Relaxed structures: Fm-3m GeTe(110) on Pna21 BiInO3(010)

2 cells of GeTe(110) on 1 of BiInO3(010), with [001] along [100]; the film is strained by +0.4% and −1.0% in the plane and +0.6% along its normal. The learned potential PET-MAD placed the film on the substrate, for up to three pairs of terminations. DFT then relaxed up to 6 Å on each side of the interface, with the rest of the substrate held and the rest of the film rigid, and the same atoms of each slab alone.

The interface (14 Bi, 22 Ge, 14 In, 42 O and 22 Te atoms), relaxed in r2SCAN+rVV10:
114
Lattice="5.9716 0 0 0 8.3225 0 0 0 56" pbc="T T F"
O 4.521 7.03 7.196
O 4.237 1.939 7.34
O 5.772 4.326 7.715
Bi 3.586 3.946 7.9
Bi 3.062 8.303 7.865
In 0.108 2.243 8.311
In 0.149 6.371 8.259
O 0.465 0.245 8.894
O 2.163 6.227 8.855
O 1.917 2.888 9.119
O 4.623 3.124 9.787
O 3.402 0.262 10.043
O 5.121 6.324 10.168
In 3.037 6.462 10.797
Bi 5.676 0.025 10.938
In 2.985 2.256 10.856
Bi 0.399 4.254 10.916
O 2.676 4.474 11.555
O 0.992 2.202 11.761
O 1.297 7.114 11.958
O 4.215 7.118 12.577
O 3.966 2.22 12.773
O 5.694 4.45 13.028
Bi 2.635 0.013 13.678
In 5.971 2.306 13.673
Bi 3.336 4.175 13.664
In 0.001 6.467 13.669
O 0.278 0.289 14.314
O 2.005 6.381 14.568
O 1.757 2.957 14.765
O 4.743 2.957 15.386
O 4.991 6.381 15.583
O 3.264 0.289 15.837
Bi 5.621 0.013 16.473
In 2.985 2.306 16.478
Bi 0.35 4.175 16.487
In 2.987 6.467 16.482
O 2.708 4.45 17.123
O 0.981 2.22 17.377
O 1.229 7.118 17.574
O 4.215 7.118 18.195
O 3.966 2.22 18.392
O 5.694 4.45 18.646
Bi 2.635 0.013 19.296
In 5.971 2.306 19.291
Bi 3.336 4.175 19.282
In 0.001 6.467 19.287
O 0.278 0.289 19.932
O 2.005 6.381 20.186
O 1.757 2.957 20.383
O 4.729 2.968 21.008
O 5.007 6.371 21.196
O 3.296 0.291 21.437
In 2.957 2.29 22.081
Bi 0.314 4.177 22.098
In 3.001 6.433 22.068
Bi 5.633 8.312 22.121
O 2.694 4.428 22.774
O 0.943 2.245 22.953
O 1.327 7.101 23.217
O 4.142 7.061 23.773
O 3.852 2.186 24.037
O 5.564 4.421 24.213
In 5.871 2.286 24.849
Bi 3.201 4.118 24.895
In 5.808 6.463 24.946
Bi 2.478 8.222 24.933
O 0.313 0.256 25.1
O 1.837 6.342 25.828
O 1.592 2.943 25.981
Te 4.718 1.672 27.602
Ge 1.648 1.88 27.55
Te 4.852 5.769 27.583
Ge 1.751 5.789 27.703
Ge 4.648 3.539 29.719
Te 1.831 7.781 29.712
Ge 4.646 7.809 29.69
Te 1.805 3.567 29.782
Te 4.791 1.553 31.809
Te 4.813 5.744 31.834
Ge 1.667 5.85 31.814
Ge 1.655 1.626 31.867
Te 1.777 3.617 33.956
Ge 4.763 3.617 33.956
Te 1.777 7.778 33.956
Ge 4.763 7.778 33.956
Ge 1.777 1.536 36.071
Te 4.763 1.536 36.071
Ge 1.777 5.697 36.071
Te 4.763 5.697 36.071
Te 1.777 3.617 38.185
Ge 4.763 3.617 38.185
Te 1.777 7.778 38.185
Ge 4.763 7.778 38.185
Ge 1.777 1.536 40.3
Te 4.763 1.536 40.3
Ge 1.777 5.697 40.3
Te 4.763 5.697 40.3
Te 1.777 3.617 42.415
Ge 4.763 3.617 42.415
Te 1.777 7.778 42.415
Ge 4.763 7.778 42.415
Ge 1.583 1.538 44.379
Ge 1.583 5.699 44.379
Te 4.826 1.537 44.459
Te 4.826 5.699 44.459
Te 1.846 3.618 46.688
Te 1.846 7.78 46.688
Ge 4.687 3.626 46.906
Ge 4.687 7.787 46.906
Ge 1.604 1.538 48.539
Ge 1.604 5.699 48.539
Te 4.857 1.542 48.799
Te 4.857 5.703 48.799

The strained slab of Fm-3m GeTe(110) alone (22 Ge and 22 Te atoms), relaxed in r2SCAN+rVV10:
44
Lattice="5.9716 0 0 0 8.3225 0 0 0 34.56" pbc="T T F"
Te 4.869 1.575 6.68
Te 4.87 5.736 6.681
Ge 1.589 1.573 6.927
Ge 1.59 5.734 6.927
Ge 4.711 3.656 8.583
Ge 4.712 7.818 8.583
Te 1.859 3.654 8.782
Te 1.86 7.815 8.781
Te 4.835 1.573 10.971
Te 4.833 5.734 10.971
Ge 1.581 1.572 11.083
Ge 1.579 5.733 11.083
Te 1.801 3.653 13.05
Ge 4.787 3.653 13.05
Te 1.801 7.815 13.05
Ge 4.787 7.815 13.05
Ge 1.801 1.573 15.164
Te 4.787 1.573 15.164
Ge 1.801 5.734 15.164
Te 4.787 5.734 15.164
Te 1.801 3.653 17.279
Ge 4.787 3.653 17.279
Te 1.801 7.815 17.279
Ge 4.787 7.815 17.279
Ge 1.801 1.573 19.394
Te 4.787 1.573 19.394
Ge 1.801 5.734 19.394
Te 4.787 5.734 19.394
Te 1.801 3.653 21.508
Ge 4.787 3.653 21.508
Te 1.801 7.815 21.508
Ge 4.787 7.815 21.508
Ge 1.607 1.575 23.472
Ge 1.607 5.736 23.472
Te 4.85 1.574 23.552
Te 4.85 5.735 23.552
Te 1.87 3.655 25.782
Te 1.87 7.816 25.782
Ge 4.711 3.663 25.999
Ge 4.711 7.824 25.999
Ge 1.629 1.574 27.633
Ge 1.629 5.736 27.633
Te 4.881 1.578 27.893
Te 4.881 5.74 27.893
